Relaxed point defects in SnSi3Ge4 (P-43m)

Each is one defect in a periodic cell, named by the atoms that it adds and removes. Nearby atoms may have rearranged, and its site needn't be the most stable one. Unless it was free, the lattice is the bulk crystal's, which may come from another functional.

One interstitial Ge atom (Ge25Si18Sn6, charge -4), loosely relaxed in r2SCAN+rVV10:
49
Lattice="-5.6699 -5.6699 5.6699 -5.6699 5.6699 5.6699 -5.6699 0 -11.3398" pbc="T T T"
Ge -7.434 1.796 -7.211
Sn -5.802 0.14 -5.8
Si -8.59 -2.801 -5.619
Si -8.069 2.592 -4.982
Ge -10.075 -4.066 -4.154
Ge -7.182 -1.415 -4.213
Ge -12.701 -1.3 -4.185
Ge -9.892 1.447 -4.03
Si -5.724 -2.814 -2.88
Si -2.823 -0.006 -2.887
Si -11.395 2.891 -2.846
Si -11.371 -2.669 -2.729
Si -8.548 -0.049 -2.725
Si -5.398 2.691 -2.542
Ge -7.257 -4.165 -1.562
Ge -4.202 -1.463 -1.583
Ge -12.901 1.556 -1.483
Ge -9.916 4.245 -1.523
Ge -7.171 1.445 -1.414
Ge -9.864 -1.468 -1.32
Sn -5.646 -0.059 -0.011
Si -8.595 2.863 -0.036
Si -8.492 -2.843 0.069
Ge -14.454 -0.925 0.064
Sn -11.526 -0.044 0.053
Ge -1.472 -1.432 1.405
Ge -9.937 1.474 1.448
Ge -4.181 1.492 1.418
Ge -7.208 4.217 1.374
Ge -9.873 -4.247 1.469
Ge -7.155 -1.455 1.523
Ge -12.468 -1.502 2.033
Si -14.288 -0.009 2.689
Si -5.752 2.872 2.67
Si -5.658 -2.8 2.822
Si -8.522 0.02 2.837
Si -2.813 0.046 2.778
Ge -4.136 -1.457 4.124
Ge -7.158 1.542 4.12
Ge -7.109 -4.196 4.155
Ge -9.664 -1.485 4.333
Sn -11.375 0.021 5.56
Sn -5.574 0.104 5.568
Si -8.513 2.915 5.591
Si -8.318 -2.816 5.771
Ge -9.914 1.596 7.008
Si -8.556 0.164 8.339
Ge -9.42 -1.885 9.195
Sn -11.247 -0.097 11.186

One interstitial Ge atom (Ge25Si18Sn6, charge -1, atomic moments summing to 0.5 μB), loosely relaxed in r2SCAN+rVV10:
49
Lattice="-5.6699 -5.6699 5.6699 -5.6699 5.6699 5.6699 -5.6699 0 -11.3398" pbc="T T T"
Ge -7.106 1.51 -7.274
Sn -5.466 0.087 -5.88
Si -8.468 -2.63 -5.759
Si -8.521 2.741 -5.78
Sn -11.292 -5.636 -5.628
Ge -9.993 -3.801 -4.359
Ge -7.061 -1.285 -4.297
Ge -9.873 1.463 -4.23
Si -11.436 -2.61 -2.874
Si -5.56 -2.56 -2.886
Si -8.485 0.051 -2.852
Si -11.444 2.707 -2.877
Si -5.578 2.729 -2.907
Si -2.695 0.068 -2.824
Ge -8.764 -4.656 -2.533
Ge -9.897 -1.339 -1.457
Ge -4.078 -1.326 -1.481
Ge -12.963 1.483 -1.496
Ge -7.15 1.526 -1.478
Ge -9.952 3.804 -1.417
Ge -7.016 -3.562 -1.33
Sn -5.669 0.042 0.001
Sn -11.445 0.083 0.057
Si -8.519 -2.537 0.159
Si -8.561 2.684 0.15
Ge -12.73 -1.746 1.307
Ge -9.705 -4.208 1.442
Ge -1.484 -1.465 1.483
Ge -4.186 1.536 1.461
Ge -7.166 4.183 1.477
Ge -7.15 -1.286 1.632
Ge -9.928 1.436 1.644
Si -5.651 -2.771 2.804
Si -2.812 0.065 2.753
Si -5.677 2.867 2.827
Si -8.531 0.071 2.994
Si -13.567 -1.09 3.394
Ge -4.172 -1.369 4.085
Ge -7.077 -4.106 4.22
Ge -9.87 -1.505 4.18
Ge -7.172 1.588 4.236
Sn -11.637 -0.051 5.366
Sn -5.696 0.023 5.616
Si -8.513 -2.785 5.684
Si -8.55 2.882 5.699
Ge -10.05 1.451 7.003
Ge -7.269 -1.315 7.136
Si -8.679 0.096 8.459
Ge -9.87 -1.467 9.843

One interstitial Si atom (Ge24Si19Sn6, charge +2), relaxed in r2SCAN+rVV10:
49
Lattice="-5.6699 -5.6699 5.6699 -5.6699 5.6699 5.6699 -5.6699 0 -11.3398" pbc="T T T"
Ge -7.167 1.477 -7.141
Si -8.557 -2.79 -5.689
Sn -5.638 0.02 -5.702
Si -8.526 2.824 -5.675
Ge -9.934 -4.2 -4.197
Ge -7.15 -1.402 -4.187
Ge -9.88 1.48 -4.192
Si -11.388 -2.833 -2.844
Si -5.651 -2.792 -2.784
Si -8.518 0.049 -2.825
Si -2.814 0.02 -2.827
Si -11.361 2.824 -2.845
Si -5.664 2.825 -2.821
Ge -9.758 -1.595 -1.58
Ge -12.826 1.455 -1.503
Ge -7.15 1.49 -1.47
Ge -9.886 4.115 -1.461
Ge -7.144 -4.212 -1.406
Ge -4.131 -1.431 -1.443
Sn -11.228 -0.132 -0.107
Si -8.495 -2.844 0.038
Sn -5.666 0.012 0.003
Si -8.491 2.837 0.016
Si -12.746 1.447 1.411
Ge -9.863 -4.197 1.495
Ge -12.82 -1.514 1.479
Ge -7.142 -1.463 1.485
Ge -1.498 -1.471 1.491
Ge -9.829 1.461 1.488
Ge -4.189 1.499 1.472
Ge -7.158 4.197 1.496
Si -5.672 -2.83 2.826
Si -2.84 0.025 2.816
Si -5.681 2.825 2.826
Si -14.223 -0.028 2.877
Si -8.499 -0.026 2.865
Ge -4.223 -1.43 4.128
Ge -7.137 -4.171 4.195
Ge -9.842 -1.511 4.187
Ge -7.166 1.493 4.182
Ge -4.194 4.156 4.173
Sn -5.683 5.626 5.63
Si -8.496 -2.839 5.676
Sn -11.296 -0.045 5.685
Sn -5.684 0.007 5.656
Si -8.502 2.838 5.68
Ge -7.163 -1.46 7.146
Ge -9.858 1.493 7.155
Si -8.538 -0.02 8.504

One interstitial Sn atom (Ge24Si18Sn7, charge +2), relaxed in r2SCAN+rVV10:
49
Lattice="-5.6699 -5.6699 5.6699 -5.6699 5.6699 5.6699 -5.6699 0 -11.3398" pbc="T T T"
Ge -7.146 1.465 -7.15
Si -8.488 -2.749 -5.663
Sn -11.336 0.016 -5.659
Sn -5.644 0.017 -5.672
Si -8.493 2.781 -5.658
Ge -7.113 -1.449 -4.169
Ge -9.837 1.461 -4.175
Ge -10 -4.05 -4.08
Si -11.226 2.966 -2.929
Si -5.644 -2.801 -2.824
Si -8.475 0.008 -2.826
Si -2.803 -0.017 -2.833
Si -11.437 -2.699 -2.727
Si -5.541 2.705 -2.713
Ge -12.656 1.614 -1.578
Ge -7.093 -4.142 -1.459
Ge -9.794 -1.494 -1.475
Ge -4.163 -1.471 -1.485
Ge -9.812 4.223 -1.475
Ge -7.146 1.457 -1.44
Si -8.472 -2.84 0.026
Sn -14.17 -0.009 0.021
Sn -11.179 0.032 0.023
Sn -5.657 -0.035 0.004
Sn -0.143 0.025 -0.019
Si -8.487 2.842 -0.003
Ge -9.803 -4.22 1.485
Ge -7.151 -1.466 1.497
Ge -1.526 -1.486 1.491
Ge -9.808 1.543 1.541
Ge -4.173 1.453 1.454
Ge -7.15 4.184 1.463
Ge -12.633 -1.588 1.604
Si -5.772 2.705 2.729
Si -5.672 -2.801 2.836
Si -2.844 0.011 2.844
Si -14.132 0.045 2.9
Si -8.51 -0.013 2.85
Ge -7.18 -4.12 4.144
Ge -4.336 4.079 4.077
Ge -9.831 -1.485 4.223
Ge -4.198 -1.454 4.184
Ge -7.181 1.454 4.204
Si -8.499 -2.825 5.695
Sn -11.328 -0.009 5.675
Si -8.516 2.83 5.665
Ge -9.894 1.523 7.144
Ge -7.17 -1.439 7.159
Si -8.522 0.052 8.462
